Relaxed surfaces of Sr3Sc4O9 (R3)

Miller indices refer to the conventional cell with roughly a = 5.7 Å, c = 23.2 Å. A slab's termination, or an adsorbate's site, needn't be the most stable one. Unless it was free, the lattice is the bulk crystal's, which may come from another functional.

A (01-12) slab (27 O, 12 Sc and 9 Sr atoms), relaxed in r2SCAN with the first 16 atoms held:
48
Lattice="5.6711 0 0 0 8.5213 0 0 0 28.4451" pbc="T T F"
O 2.492 8.516 12.234
Sr 0 0.154 12.308
O 0.379 5.437 12.801
Sr 2.836 6.101 13.01
O 4.06 2.141 13.747
Sc 0 3.418 13.667
Sc 2.836 0.479 14.216
O 4.431 7.683 14.236
O 1.295 1.93 14.252
O 4.118 4.656 14.679
Sc 0 6.134 14.797
O 1.584 7.454 14.786
O 1.174 4.403 15.285
Sc 2.836 3.211 15.354
Sr 0 0.54 16.015
O 3.151 1.115 16.211
O 5.336 1.65 7.661
Sr 3.024 2.124 7.974
O 3.302 7.092 8.361
Sr 5.649 7.895 8.434
Sc 2.897 5.378 9.329
O 1.503 3.889 9.374
Sc 0.091 2.353 9.473
O 4.264 3.831 9.49
O 1.66 0.983 9.635
O 4.443 0.793 10.201
O 1.285 6.513 10.207
Sc 2.856 8.02 10.253
Sc 0.048 5.005 10.825
O 3.987 6.16 10.88
Sr 2.878 2.436 11.443
O 0.237 2.984 11.659
Sr 2.841 6.63 16.818
O 5.376 6.532 16.872
O 2.924 3.741 17.315
Sr 0.225 4.185 17.657
O 1.185 0.326 18.152
Sc 2.961 1.473 18.18
O 4.093 8.464 18.842
Sc 0.004 7.014 18.935
O 1.68 5.771 18.993
O 4.516 2.631 19.077
Sc 3.046 4.157 19.261
O 1.765 2.57 19.604
O 4.382 5.611 19.59
Sc 0.22 1.265 19.664
Sr 2.834 7.327 20.534
O 0.51 8.092 20.686

A (01-12) slab (27 O, 12 Sc and 9 Sr atoms), relaxed in r2SCAN with the first 16 atoms held:
48
Lattice="5.6711 0 0 0 8.5213 0 0 0 28.5101" pbc="T T F"
O 0.379 1.663 12.234
Sr 2.836 2.327 12.443
Sc 0 8.166 13.1
O 4.06 6.888 13.18
Sc 2.836 5.226 13.65
O 4.431 3.908 13.669
O 1.295 6.678 13.685
O 4.118 0.882 14.112
Sc 0 2.36 14.23
O 1.584 3.68 14.219
O 1.174 0.629 14.719
Sc 2.836 7.959 14.787
Sr 0 5.287 15.448
O 3.151 5.862 15.644
O 5.327 2.855 16.202
Sr 2.836 3.015 16.276
O 3.357 3.272 7.773
Sr 5.67 4.036 7.929
O 4.604 0.275 8.821
Sc 3.052 1.571 8.784
O 1.543 5.747 8.896
Sc 0.2 7.211 9.176
O 1.678 0.195 9.37
Sc 2.842 4.338 9.526
O 4.507 5.595 9.456
O 1.269 2.878 9.588
Sc 0.128 1.369 10.263
O 4.016 2.487 10.309
Sr 3.049 7.181 10.787
O 0.046 7.611 11.125
O 2.547 4.821 11.587
Sr 0.007 4.893 11.679
O 3.146 8.308 16.798
Sr 0.03 0.43 16.96
O 1.179 5.119 17.585
Sc 2.87 6.345 17.622
O 1.615 2.043 18.244
Sc 0.018 3.311 18.205
O 4.117 4.809 18.188
O 4.486 1.83 18.831
O 1.383 7.52 18.886
Sc 2.91 0.468 18.959
Sc 0.037 5.954 19.104
O 4.286 7.41 19.158
Sr 2.791 3.435 20.044
O 0.435 4.264 20.098
Sr 0.151 0.642 20.47
O 2.46 1.156 20.774

A (01-15) slab (36 O, 16 Sc and 12 Sr atoms), relaxed in r2SCAN with the first 26 atoms held:
64
Lattice="5.6711 0 0 2.8355 11.3532 0 0 0 28.6007" pbc="T T F"
O 1.295 0.968 11.812
Sc 5.671 2.566 11.869
O 6.05 4.762 11.882
Sr 2.836 5.287 12.338
O 2.492 7.811 12.592
Sr 5.671 7.928 12.723
Sr 2.836 10.342 12.873
Sc 2.836 1.702 13.333
O 4.118 3.296 13.291
O 5.987 10.791 13.282
O 1.174 2.822 13.746
Sc 5.671 4.604 13.99
O 4.431 6.248 14.094
O 1.584 5.819 14.507
Sc 2.836 7.463 14.602
O 4.06 9.174 14.836
O 6.966 8.78 15.215
O 3.215 1.221 15.285
Sc 5.671 10.378 15.272
Sr 5.671 1.746 15.741
O 5.327 4.27 15.995
Sr 2.836 4.387 16.127
Sr 5.671 6.801 16.276
O 3.151 7.25 16.685
Sc 2.836 9.514 16.736
O 4.118 11.108 16.694
O 5.034 1.777 7.581
Sc 5.836 3.478 7.835
O 4.698 5.064 8.08
O 1.851 4.406 8.506
O 3.353 8.104 8.501
Sc 3.043 6.088 8.629
Sr 5.655 8.855 8.837
O 2.492 0.043 9.171
Sr 3.214 2.368 9.164
Sr 0.08 0.232 9.313
O 6.957 6.89 9.85
O 5.587 3.086 9.864
Sc 5.759 5.295 9.984
O 3.973 6.22 10.427
Sc 2.843 8.189 10.539
O 7.319 9.824 10.623
O 4.479 9.314 11.07
Sc 5.685 11.022 11.126
O 4.078 1.333 11.474
O 6.893 10.685 17.182
Sc 2.85 1.05 17.43
O 1.641 2.748 17.557
O 4.469 2.239 17.996
Sc 5.669 3.869 18.046
O 6.833 5.816 18.169
Sc 2.937 6.797 18.619
O 4.104 5.172 18.693
O 2.831 9 18.732
Sr 5.74 0.475 19.269
O 2.472 0.649 19.399
Sr 6.043 9.691 19.432
Sr 2.804 3.176 19.766
Sc 5.883 5.967 19.955
O 6.168 3.965 20.106
O 4.669 7.622 20.094
O 1.838 7.047 20.495
Sc 3.007 8.599 20.772
O 7.86 10.289 21.015

A (02-27) slab (54 O, 24 Sc and 18 Sr atoms), relaxed in r2SCAN with the first 44 atoms held:
96
Lattice="5.6711 0 0 2.8355 19.4652 0 0 0 27.6342" pbc="T T F"
Sc 2.836 4.903 11.649
Sr 5.671 2.151 11.67
O 6.05 15.949 11.67
Sc 5.671 7.875 11.789
O 4.06 12.523 11.822
O 8.163 19.075 11.836
O 1.174 6.078 11.86
Sc 2.836 10.797 11.892
Sr 5.671 19.213 11.945
O 3.151 2.665 11.994
Sc 5.671 13.784 12.042
Sr 2.836 16.546 12.028
O 1.584 9.161 12.085
O 6.966 12.201 12.264
O 4.118 14.752 13.314
Sc 2.836 13.19 13.634
O 4.431 17.798 13.589
O 3.215 4.771 13.655
Sr 5.671 10.438 13.655
O 1.225 1.344 13.807
O 5.327 7.896 13.821
O 6.845 14.365 13.845
Sc 5.671 16.162 13.774
Sr 2.836 8.035 13.93
Sc 2.836 19.084 13.877
Sc 2.836 2.606 14.027
Sr 5.671 5.367 14.013
O 3.151 10.952 13.979
O 7.255 17.448 14.07
O 4.13 1.022 14.249
O 1.282 3.573 15.299
Sc 5.671 2.011 15.619
O 1.595 6.62 15.574
O 3.215 13.058 15.64
Sr 5.671 18.725 15.64
O 4.01 3.186 15.83
Sc 2.836 4.984 15.759
O 6.896 9.631 15.792
O 5.327 16.183 15.806
Sc 5.671 7.906 15.862
Sr 2.836 16.322 15.915
Sc 2.836 10.893 16.012
Sr 5.671 13.654 15.998
O 3.151 19.239 15.964
O 2.467 2.339 7.809
O 3.334 18.621 7.754
Sc 5.844 13.958 7.933
O 4.713 15.574 7.878
O 5.065 12.222 7.986
Sr 5.652 19.399 7.977
Sr 5.825 2.721 8.196
Sc 3.049 16.668 8.25
O 7.541 14.975 8.406
O 6.99 17.655 9.332
Sr 3.216 13.064 9.417
O 4.498 1.229 9.551
Sc 2.903 2.578 9.73
O 6.07 7.498 9.706
Sc 5.766 16.13 9.713
Sc 2.862 19.074 9.762
O 4.271 4.166 9.907
O 2.492 10.777 9.863
Sr 2.782 8.278 10.005
Sr 5.745 10.973 9.955
O 5.589 13.95 9.985
O 4.002 17.149 9.989
O 1.616 0.881 10.075
O 1.369 3.997 10.153
Sc 5.687 5.574 10.219
O 4.11 6.461 11.412
O 4.436 9.494 11.594
O 4.438 6.268 16.101
O 4.121 9.289 16.188
O 7.034 11.825 17.286
Sc 5.678 10.256 17.426
Sr 2.776 7.553 17.632
O 4.133 11.557 17.619
Sc 2.902 13.208 17.636
O 5.62 1.842 17.668
O 7.27 14.883 17.674
O 6.928 18.011 17.681
Sr 5.749 4.9 17.751
O 2.481 4.992 17.794
Sc 5.647 16.085 17.95
Sc 2.954 19.181 17.923
O 6.048 8.32 17.965
O 4.259 14.647 18.138
Sr 3.228 2.743 18.223
O 4.183 17.636 18.25
O 1.882 0.815 19.215
Sc 5.906 18.595 19.358
Sr 2.794 16.107 19.554
Sc 5.864 1.842 19.728
O 5.077 3.563 19.679
O 4.739 0.21 19.764
O 6.128 16.691 19.923

A (10-17) slab (36 O, 16 Sc and 12 Sr atoms), relaxed in r2SCAN with the first 26 atoms held:
64
Lattice="5.6711 0 0 -2.8355 13.9002 0 0 0 26.3182" pbc="T T F"
Sr 2.836 3.758 11.502
O 0.316 11.667 11.48
Sc 0 13.7 11.482
Sr 2.836 7.65 11.617
Sc 0 9.585 11.692
Sc 0 5.514 11.837
O -0.344 7.545 11.759
Sc 0 1.408 12.032
Sr 2.836 11.357 12.002
O 0.379 3.417 12.108
O -1.611 13.516 12.749
O 1.595 9.333 12.986
O 4.13 0.067 13.059
O 4.118 5.094 13.259
O -1.252 9.823 13.323
O 1.174 5.636 13.631
O 0.316 1.816 14.26
Sc 0 3.849 14.262
Sr 0 7.807 14.281
Sr 0 11.699 14.397
O 2.492 11.594 14.538
Sc 2.836 13.633 14.472
Sc 2.836 9.563 14.616
Sr 2.836 1.506 14.782
Sc 2.836 5.457 14.812
O 3.215 7.466 14.888
Sr 2.14 12.955 7.668
O 4.681 1.439 7.942
O 1.118 10.698 7.914
O 3.073 7.485 8.437
O -1.94 11.425 8.366
Sc 2.711 9.653 8.724
O 2.492 3.517 8.785
Sc 3.1 1.465 9.049
Sc 2.875 5.524 8.971
Sr 0.116 3.084 9.292
Sr -0.091 7.605 9.259
Sc -0.198 11.281 9.256
O 0.287 13.308 9.309
O 4.479 5.27 10.066
O -1.365 9.618 10.139
O 1.459 9.289 10.208
O 1.596 5.748 10.449
O 1.462 1.317 10.602
O 4.111 1.713 10.798
O 4.133 3.55 15.518
O 1.5 3.881 15.651
O -1.217 13.406 15.805
O -1.318 9.963 16.009
O 1.511 9.493 16.164
O 1.649 13.868 16.213
Sr 0.117 2.165 17.005
O 3.058 5.813 17.021
Sr 2.751 11.519 17.034
Sc 2.579 7.838 17.059
Sc 3.103 3.772 17.254
Sc 0.046 13.601 17.307
O 2.501 1.713 17.495
Sc -0.138 9.538 17.516
O 0.83 7.725 17.927
O 0.254 11.67 17.893
O 3.908 8.516 18.327
O 4.689 3.823 18.356
Sr -0.751 6.219 18.646
